Relaxed structures: P6/mmm TiB2(0001) on P63/mmc NiSb(10-10)

8 cells of TiB2(0001) on 3 of NiSb(10-10), with [1-100] along [0001]; the film is strained by −2.7% and −3.0% in the plane and +0.8% along its normal. The learned potential PET-MAD placed the film on the substrate, for up to three pairs of terminations. DFT then relaxed up to 6 Å on each side of the interface, with the rest of the substrate held and the rest of the film rigid, and the same atoms of each slab alone.

The interface (64 B, 24 Ni, 24 Sb and 32 Ti atoms), relaxed in r2SCAN+rVV10:
144
Lattice="0 5.1015 0 -11.7445 0 0 0 0 40.32" pbc="T T F"
Sb -7.829 1.274 7.46
Sb -3.914 1.274 7.46
Sb 0.001 1.274 7.46
Ni -9.788 0.03 8.62
Ni -5.873 0.03 8.62
Ni -1.959 0.03 8.62
Ni -9.787 2.518 8.619
Ni -5.872 2.518 8.619
Ni -1.957 2.518 8.619
Sb -7.83 3.825 9.543
Sb -3.916 3.825 9.543
Sb -0.001 3.825 9.543
Sb -9.787 1.275 10.819
Sb -5.872 1.275 10.819
Sb -1.958 1.275 10.819
Ni -7.829 2.559 11.893
Ni -3.914 2.559 11.893
Ni 0 2.559 11.893
Ni -7.83 5.094 11.893
Ni -3.915 5.094 11.893
Ni -0.001 5.094 11.893
Sb -9.787 3.826 13.013
Sb -5.872 3.826 13.013
Sb -1.957 3.826 13.013
Sb -7.83 1.275 14.143
Sb -3.915 1.275 14.143
Sb 0 1.275 14.143
Ni -9.734 5.074 15.239
Ni -5.926 5.074 15.24
Ni -1.958 0.032 15.266
Ni -9.82 2.537 15.3
Ni -5.84 2.537 15.298
Ni -1.957 2.582 15.292
Sb -7.83 3.845 16.42
Sb -11.742 3.851 16.358
Sb -3.917 3.85 16.358
Sb -9.717 1.175 17.501
Sb -5.944 1.178 17.5
Sb -1.959 1.379 17.557
Ni -11.65 0.01 18.536
Ni -4.011 0.012 18.534
Ni -7.831 2.465 18.548
Ni -7.835 0.086 19.44
Sb -9.878 3.593 19.536
Sb -5.786 3.599 19.536
Sb -1.959 4.181 19.597
Ni -3.438 2.099 19.728
Ni -0.489 2.094 19.73
Ti -7.836 2.698 21.61
Ti -3.441 0.134 21.718
Ti -0.486 0.134 21.72
Ti -9.296 0.157 21.712
Ti -6.377 0.157 21.713
Ti -10.823 2.631 21.816
Ti -4.85 2.631 21.816
Ti -1.964 2.597 21.813
B -1.964 0.94 23.345
B -10.768 0.958 23.328
B -7.836 0.979 23.287
B -4.905 0.957 23.327
B -9.294 1.827 23.301
B -6.378 1.827 23.3
B -9.297 3.524 23.293
B -6.375 3.524 23.293
B -3.43 3.51 23.338
B -0.499 3.51 23.338
B -10.769 4.367 23.315
B -7.836 4.378 23.286
B -4.903 4.367 23.315
B -1.964 4.353 23.336
B -3.43 1.797 23.361
B -0.498 1.797 23.362
Ti -9.296 0.115 24.945
Ti -6.377 0.115 24.945
Ti -7.836 2.67 24.945
Ti -3.436 0.104 24.963
Ti -0.492 0.104 24.963
Ti -10.762 2.664 24.957
Ti -4.91 2.664 24.957
Ti -1.964 2.66 24.97
B -10.773 0.961 26.587
B -7.836 0.961 26.587
B -4.9 0.961 26.587
B -1.964 0.961 26.587
B -9.305 1.812 26.587
B -6.368 1.812 26.587
B -3.432 1.812 26.587
B -0.496 1.812 26.587
B -9.305 3.512 26.587
B -6.368 3.512 26.587
B -3.432 3.512 26.587
B -0.496 3.512 26.587
B -10.773 4.362 26.587
B -7.836 4.362 26.587
B -4.9 4.362 26.587
B -1.964 4.362 26.587
Ti -9.305 0.111 28.209
Ti -6.368 0.111 28.209
Ti -3.432 0.111 28.209
Ti -0.496 0.111 28.209
Ti -10.773 2.662 28.209
Ti -7.836 2.662 28.209
Ti -4.9 2.662 28.209
Ti -1.964 2.662 28.209
B -10.773 0.96 29.822
B -7.837 0.96 29.822
B -4.901 0.96 29.822
B -1.965 0.96 29.822
B -9.305 1.811 29.821
B -6.369 1.811 29.821
B -3.433 1.811 29.821
B -0.496 1.811 29.821
B -9.305 3.511 29.822
B -6.369 3.511 29.822
B -3.433 3.511 29.822
B -0.496 3.511 29.822
B -10.773 4.362 29.821
B -7.837 4.362 29.821
B -4.901 4.362 29.821
B -1.965 4.362 29.821
Ti -9.306 0.109 31.466
Ti -6.37 0.109 31.466
Ti -3.434 0.109 31.466
Ti -0.498 0.109 31.466
Ti -10.774 2.659 31.466
Ti -7.838 2.659 31.466
Ti -4.902 2.659 31.466
Ti -1.966 2.659 31.466
B -10.775 0.958 33.004
B -7.839 0.958 33.004
B -4.903 0.958 33.004
B -1.967 0.958 33.004
B -9.306 1.809 33.004
B -6.37 1.809 33.004
B -3.434 1.809 33.004
B -0.498 1.809 33.004
B -9.307 3.509 33.004
B -6.371 3.509 33.004
B -3.435 3.509 33.004
B -0.499 3.509 33.004
B -10.774 4.36 33.004
B -7.838 4.36 33.004
B -4.902 4.36 33.004
B -1.966 4.36 33.004

The strained slab of P6/mmm TiB2(0001) alone (64 B and 32 Ti atoms), relaxed in r2SCAN+rVV10:
96
Lattice="0 5.1015 0 -11.7445 0 0 0 0 25.6" pbc="T T F"
Ti -9.306 0.079 7.186
Ti -6.369 0.079 7.186
Ti -3.433 0.079 7.186
Ti -0.497 0.079 7.186
Ti -10.774 2.63 7.186
Ti -7.838 2.63 7.186
Ti -4.901 2.63 7.186
Ti -1.965 2.63 7.186
B -10.774 0.929 8.749
B -7.838 0.929 8.749
B -4.901 0.929 8.749
B -1.965 0.929 8.749
B -9.306 1.78 8.749
B -6.369 1.78 8.749
B -3.433 1.78 8.749
B -0.497 1.78 8.749
B -9.306 3.48 8.749
B -6.369 3.48 8.749
B -3.433 3.48 8.749
B -0.497 3.48 8.749
B -10.774 4.33 8.749
B -7.838 4.33 8.749
B -4.901 4.33 8.749
B -1.965 4.33 8.749
Ti -9.306 0.079 10.382
Ti -6.369 0.079 10.382
Ti -3.433 0.079 10.382
Ti -0.497 0.079 10.382
Ti -10.774 2.63 10.382
Ti -7.837 2.63 10.382
Ti -4.901 2.63 10.382
Ti -1.965 2.63 10.382
B -10.774 0.929 12.01
B -7.837 0.929 12.01
B -4.901 0.929 12.01
B -1.965 0.929 12.01
B -9.306 1.779 12.01
B -6.369 1.779 12.01
B -3.433 1.779 12.01
B -0.497 1.779 12.01
B -9.306 3.48 12.01
B -6.369 3.48 12.01
B -3.433 3.48 12.01
B -0.497 3.48 12.01
B -10.774 4.33 12.01
B -7.837 4.33 12.01
B -4.901 4.33 12.01
B -1.965 4.33 12.01
Ti -9.306 0.079 13.632
Ti -6.369 0.079 13.632
Ti -3.433 0.079 13.632
Ti -0.497 0.079 13.632
Ti -10.774 2.63 13.632
Ti -7.837 2.63 13.632
Ti -4.901 2.63 13.632
Ti -1.965 2.63 13.632
B -10.774 0.928 15.245
B -7.838 0.928 15.245
B -4.902 0.928 15.245
B -1.966 0.928 15.245
B -9.306 1.779 15.244
B -6.37 1.779 15.244
B -3.434 1.779 15.244
B -0.497 1.779 15.244
B -9.306 3.479 15.245
B -6.37 3.479 15.245
B -3.433 3.479 15.245
B -0.497 3.479 15.245
B -10.774 4.33 15.244
B -7.838 4.33 15.244
B -4.902 4.33 15.244
B -1.966 4.33 15.244
Ti -9.307 0.077 16.889
Ti -6.371 0.077 16.889
Ti -3.435 0.077 16.889
Ti -0.499 0.077 16.889
Ti -10.775 2.627 16.889
Ti -7.839 2.627 16.889
Ti -4.903 2.627 16.889
Ti -1.967 2.627 16.889
B -10.776 0.926 18.427
B -7.84 0.926 18.427
B -4.904 0.926 18.427
B -1.968 0.926 18.427
B -9.307 1.777 18.427
B -6.371 1.777 18.427
B -3.435 1.777 18.427
B -0.499 1.777 18.427
B -9.308 3.477 18.427
B -6.372 3.477 18.427
B -3.436 3.477 18.427
B -0.5 3.477 18.427
B -10.775 4.328 18.427
B -7.839 4.328 18.427
B -4.903 4.328 18.427
B -1.967 4.328 18.427
